Relaxed structures: Cmcm TaB(001) on P4/mmm Sr2Nb5O9(001)

5 cells of TaB(001) on 4 of Sr2Nb5O9(001), with [010] along [100]; the film is strained by +1.2% and −4.4% in the plane and +0.7% along its normal. The learned potential PET-MAD placed the film on the substrate, for up to three pairs of terminations. DFT then relaxed up to 6 Å on each side of the interface, with the rest of the substrate held and the rest of the film rigid, and the same atoms of each slab alone.

The interface (40 B, 20 Nb, 36 O, 8 Sr and 40 Ta atoms), relaxed in r2SCAN+rVV10:
144
Lattice="-8.28 0 0 -4.14 -8.28 0 0 0 38.4" pbc="T T F"
O -10.375 -6.226 7.567
O -6.235 -6.226 7.567
O -6.235 -2.086 7.567
O -2.095 -2.086 7.567
Sr -12.403 -8.276 7.903
Sr -8.263 -8.276 7.903
Sr -8.263 -4.136 7.903
Sr -4.123 -4.136 7.903
Nb -10.349 -6.211 9.516
O -8.283 -6.209 9.514
Nb -6.209 -6.211 9.516
O -4.143 -6.209 9.514
O -10.345 -4.144 9.513
O -6.205 -4.144 9.513
O -8.283 -2.069 9.514
Nb -6.209 -2.071 9.516
O -4.143 -2.069 9.514
Nb -2.069 -2.071 9.516
O -6.205 -0.004 9.513
O -2.065 -0.004 9.513
O -10.359 -6.216 11.47
O -6.219 -6.216 11.47
O -6.219 -2.076 11.47
O -2.079 -2.076 11.47
Sr -12.415 -8.277 11.698
Sr -8.275 -8.277 11.698
Sr -8.275 -4.137 11.698
Sr -4.135 -4.137 11.698
O -6.213 -4.143 13.332
O -2.07 -4.141 13.328
O -8.281 -6.201 13.405
O -4.145 -6.242 13.432
O -4.136 -2.079 13.4
O -8.283 -2.037 13.436
O -6.202 -0.002 13.421
O -2.085 0.001 13.418
Nb -10.356 -6.213 13.594
Nb -6.209 -6.209 13.592
Nb -6.208 -2.07 13.596
Nb -2.064 -2.073 13.59
O -8.295 -8.278 15.473
O -4.144 -4.164 15.512
Nb -10.351 -4.147 15.484
O -8.284 -4.114 15.524
Nb -6.215 -4.132 15.494
Nb -4.126 -2.086 15.544
Nb -10.348 -8.275 15.588
Nb -8.261 -6.19 15.553
Nb -4.144 -6.225 15.592
Nb -8.285 -2.055 15.597
Nb -2.107 0.001 15.566
O -0.023 0 15.682
O -6.216 -4.141 17.478
O -2.095 -4.136 17.465
O -10.021 -8.273 17.598
O -6.755 -8.277 17.614
O -8.226 -5.841 17.643
O -4.084 -2.432 17.636
O -4.09 -6.362 17.707
Nb -6.113 -2.087 17.721
O -8.226 -1.925 17.706
Nb -10.259 -6.172 17.755
Nb -6.219 -6.257 18.012
Nb -2.082 -2.016 18.021
Ta -8.233 -5.052 19.739
Ta -4.097 -3.26 19.724
Ta -4.092 -0.009 19.663
Ta -4.063 -6.627 19.782
Ta -8.201 -1.683 19.779
B -9.938 -6.659 19.938
B -5.777 -4.994 19.916
B -9.909 -3.325 19.905
B -5.798 -1.654 19.933
B -1.561 -0.019 19.858
B -8.873 -6.653 21.349
Ta -6.49 -6.665 21.32
Ta -10.625 -4.958 21.346
B -4.734 -1.656 21.343
Ta -2.353 -1.651 21.317
B -4.73 -4.985 21.361
B -8.862 -3.325 21.361
Ta -6.481 -3.345 21.354
Ta -6.483 -0.011 21.384
B -0.58 -0.017 21.38
Ta -8.219 -4.983 22.943
Ta -4.078 -3.329 22.941
Ta -4.074 -0.016 22.936
B -9.936 -6.637 22.979
Ta -4.08 -6.641 22.958
B -5.801 -4.995 22.967
B -9.939 -3.32 22.965
Ta -8.219 -1.674 22.958
B -5.796 -1.677 22.978
B -1.653 -0.018 22.967
B -8.899 -6.641 24.542
Ta -6.485 -6.639 24.541
Ta -10.625 -4.979 24.544
B -4.763 -4.98 24.546
B -8.903 -3.329 24.546
Ta -6.485 -3.326 24.545
B -4.758 -1.669 24.542
Ta -2.345 -1.667 24.54
B -0.624 -0.015 24.548
Ta -6.483 -0.014 24.55
B -9.932 -6.633 26.131
Ta -4.074 -6.643 26.131
Ta -8.214 -4.987 26.131
B -5.792 -4.978 26.131
B -9.932 -3.321 26.131
Ta -4.074 -3.33 26.131
Ta -8.214 -1.675 26.131
B -5.792 -1.665 26.131
Ta -4.074 -0.019 26.131
B -1.652 -0.009 26.131
B -8.899 -6.641 27.702
Ta -6.476 -6.639 27.714
Ta -10.616 -4.983 27.714
B -4.759 -4.985 27.702
B -8.899 -3.329 27.702
Ta -6.476 -3.327 27.714
B -4.759 -1.673 27.702
Ta -2.336 -1.671 27.714
Ta -6.476 -0.015 27.714
B -0.619 -0.017 27.702
B -9.948 -6.64 29.273
Ta -4.068 -6.641 29.337
Ta -8.208 -4.985 29.337
B -5.808 -4.984 29.273
Ta -4.068 -3.329 29.337
B -1.668 -3.328 29.273
Ta -8.208 -1.673 29.337
B -5.808 -1.672 29.273
Ta -4.068 -0.017 29.337
B -1.668 -0.016 29.273
B -8.971 -6.641 30.787
B -4.831 -4.985 30.787
B -8.971 -3.329 30.787
B -4.831 -1.673 30.787
B -0.691 -0.017 30.787
Ta -6.434 -6.641 30.852
Ta -10.574 -4.985 30.852
Ta -6.434 -3.329 30.852
Ta -2.293 -1.673 30.852
Ta -6.434 -0.017 30.852

The strained slab of Cmcm TaB(001) alone (40 B and 40 Ta atoms), relaxed in r2SCAN+rVV10:
80
Lattice="-8.28 0 0 -4.14 -8.28 0 0 0 25.6" pbc="T T F"
Ta -8.186 -8.274 7.294
B -5.673 -8.277 7.338
B -9.813 -6.621 7.338
Ta -4.046 -6.618 7.294
Ta -8.186 -4.962 7.294
B -5.673 -4.965 7.338
B -9.813 -3.309 7.338
Ta -4.046 -3.306 7.294
Ta -8.186 -1.65 7.294
B -5.673 -1.653 7.338
Ta -10.563 -8.269 8.795
B -4.673 -8.277 8.84
B -8.813 -6.62 8.84
Ta -6.423 -6.613 8.795
Ta -10.563 -4.957 8.795
B -4.673 -4.965 8.84
B -8.813 -3.308 8.84
Ta -6.423 -3.301 8.795
B -4.673 -1.653 8.84
Ta -2.283 -1.645 8.795
Ta -8.155 -8.279 10.411
B -5.729 -8.278 10.425
B -9.87 -6.622 10.425
Ta -4.015 -6.623 10.411
Ta -8.155 -4.967 10.411
B -5.729 -4.966 10.425
B -9.87 -3.31 10.425
Ta -4.015 -3.311 10.411
Ta -8.155 -1.655 10.411
B -5.729 -1.654 10.425
Ta -10.555 -8.271 12.002
B -4.696 -8.274 12.008
B -8.836 -6.618 12.008
Ta -6.415 -6.615 12.002
Ta -10.555 -4.959 12.002
B -4.696 -4.962 12.008
B -8.836 -3.306 12.008
Ta -6.415 -3.303 12.002
B -4.696 -1.65 12.008
Ta -2.275 -1.647 12.002
Ta -8.144 -8.278 13.588
B -5.722 -8.269 13.588
B -9.862 -6.613 13.588
Ta -4.004 -6.622 13.588
Ta -8.144 -4.966 13.588
B -5.722 -4.957 13.588
B -9.862 -3.301 13.588
Ta -4.004 -3.31 13.588
Ta -8.144 -1.654 13.588
B -5.722 -1.645 13.588
Ta -10.546 -8.275 15.172
B -4.689 -8.277 15.16
B -8.829 -6.62 15.16
Ta -6.405 -6.619 15.172
Ta -10.546 -4.963 15.172
B -4.689 -4.965 15.16
B -8.829 -3.308 15.16
Ta -6.405 -3.307 15.172
B -4.689 -1.653 15.16
Ta -2.265 -1.651 15.172
B -5.738 -8.276 16.73
B -9.878 -6.62 16.73
B -5.738 -4.964 16.73
B -9.878 -3.308 16.73
B -5.738 -1.652 16.73
Ta -8.138 -8.277 16.795
Ta -3.998 -6.621 16.795
Ta -8.138 -4.965 16.795
Ta -3.998 -3.309 16.795
Ta -8.138 -1.653 16.795
B -4.761 -8.277 18.244
B -8.901 -6.621 18.244
B -4.761 -4.965 18.244
B -8.901 -3.309 18.244
B -4.761 -1.653 18.244
Ta -10.503 -8.277 18.31
Ta -6.364 -6.621 18.31
Ta -10.503 -4.965 18.31
Ta -6.363 -3.309 18.31
Ta -2.223 -1.653 18.31

The interface (40 B, 20 Nb, 36 O, 8 Sr and 40 Ta atoms), relaxed in r2SCAN+rVV10:
144
Lattice="-8.28 0 0 -4.14 -8.28 0 0 0 38.4" pbc="T T F"
O -10.355 -8.278 7.557
O -6.215 -8.278 7.557
O -8.279 -6.207 7.559
O -4.139 -6.207 7.559
O -6.215 -4.138 7.557
O -2.075 -4.138 7.557
O -8.279 -2.067 7.559
O -4.139 -2.067 7.559
Nb -10.345 -6.203 7.677
Nb -6.205 -6.203 7.677
Nb -6.205 -2.063 7.677
Nb -2.065 -2.063 7.677
Nb -8.279 -6.211 9.616
Nb -4.139 -6.211 9.616
Nb -10.347 -4.146 9.617
Nb -6.207 -4.146 9.617
Nb -8.279 -2.071 9.616
Nb -4.139 -2.071 9.616
Nb -6.208 -0.006 9.617
Nb -2.067 -0.006 9.617
O -8.279 -4.141 9.74
O -4.139 -4.141 9.74
O -8.279 -0.001 9.74
O -4.139 -0.001 9.74
Nb -10.348 -6.21 11.657
Nb -6.208 -6.21 11.657
Nb -6.208 -2.07 11.657
Nb -2.068 -2.07 11.657
O -8.28 -6.21 11.807
O -4.14 -6.21 11.807
O -6.21 -4.14 11.807
O -2.07 -4.14 11.807
O -8.28 -2.07 11.807
O -4.14 -2.07 11.807
O -6.21 0 11.807
O -2.07 0 11.807
Sr -8.278 -4.143 13.515
Sr -4.138 -4.14 13.514
Sr -4.132 -0.001 13.473
Sr -0.002 -0.002 13.51
O -6.203 -6.242 13.699
O -2.059 -2.035 13.699
O -10.36 -6.319 13.783
O -6.223 -1.956 13.781
O -6.221 -4.173 15.52
O -2.075 -4.103 15.522
Nb -6.206 -6.214 15.604
Nb -2.065 -2.063 15.604
O -2.055 0 15.551
Nb -10.357 -6.184 15.71
O -8.286 -6.21 15.676
O -4.138 -6.21 15.708
O -8.276 -2.065 15.711
Nb -6.215 -2.092 15.709
O -4.144 -2.068 15.669
O -10.378 -8.278 16.033
Sr -4 -0.003 17.22
Sr -8.296 -4.13 17.264
Sr -4.159 -4.145 17.266
Sr -4.326 -8.273 17.398
O -6.221 -6.431 17.659
O -10.312 -5.573 17.719
O -6.167 -2.697 17.715
O -2.08 -1.841 17.661
Ta -6.35 -6.558 19.686
Ta -10.457 -5.088 19.708
Ta -6.314 -3.175 19.704
Ta -2.206 -1.705 19.689
Ta -10.448 -8.271 19.943
B -7.978 -8.274 19.918
B -3.854 -6.659 19.919
B -7.947 -4.911 19.914
B -3.813 -3.353 19.915
B -7.988 -1.603 19.919
Ta -4.602 -8.267 21.339
Ta -8.709 -6.591 21.343
Ta -4.582 -4.959 21.321
Ta -8.723 -3.299 21.317
Ta -4.566 -1.664 21.343
B -6.96 -8.271 21.36
B -11.136 -6.61 21.409
B -6.954 -4.935 21.369
B -2.818 -3.328 21.37
B -6.992 -1.659 21.41
Ta -10.455 -8.275 22.962
B -8.027 -8.274 22.978
Ta -6.314 -6.615 22.952
B -3.891 -6.618 22.977
Ta -10.451 -4.961 22.951
B -8.029 -4.956 22.976
Ta -6.312 -3.306 22.955
B -3.89 -3.311 22.978
B -8.032 -1.651 22.976
Ta -2.174 -1.654 22.951
B -6.995 -8.272 24.547
Ta -4.577 -8.267 24.55
Ta -8.716 -6.609 24.547
B -6.994 -4.958 24.547
Ta -4.575 -4.961 24.548
Ta -8.715 -3.3 24.546
B -2.856 -3.305 24.547
Ta -4.576 -1.649 24.548
B -11.138 -6.612 24.554
B -6.997 -1.65 24.554
Ta -10.448 -8.275 26.136
B -8.026 -8.266 26.136
Ta -6.308 -6.619 26.136
B -3.886 -6.61 26.136
Ta -10.448 -4.963 26.136
B -8.026 -4.954 26.136
Ta -6.308 -3.307 26.136
B -3.886 -3.298 26.136
Ta -2.168 -1.651 26.136
B -8.026 -1.642 26.136
B -6.992 -8.273 27.707
Ta -4.569 -8.272 27.719
B -11.132 -6.617 27.707
Ta -8.709 -6.616 27.719
B -6.992 -4.961 27.707
Ta -4.569 -4.96 27.719
Ta -8.709 -3.304 27.719
B -2.852 -3.305 27.707
B -6.992 -1.649 27.707
Ta -4.569 -1.648 27.719
Ta -10.441 -8.274 29.342
B -8.042 -8.273 29.278
Ta -6.301 -6.618 29.342
B -3.902 -6.617 29.278
Ta -10.441 -4.962 29.342
B -8.042 -4.961 29.278
Ta -6.301 -3.306 29.342
B -3.902 -3.305 29.278
B -8.042 -1.649 29.278
Ta -2.162 -1.65 29.342
B -7.064 -8.274 30.792
B -11.204 -6.617 30.792
B -7.064 -4.961 30.792
B -2.924 -3.305 30.792
B -7.064 -1.649 30.792
Ta -4.527 -8.274 30.857
Ta -8.667 -6.618 30.857
Ta -4.527 -4.962 30.857
Ta -8.667 -3.306 30.857
Ta -4.527 -1.65 30.857
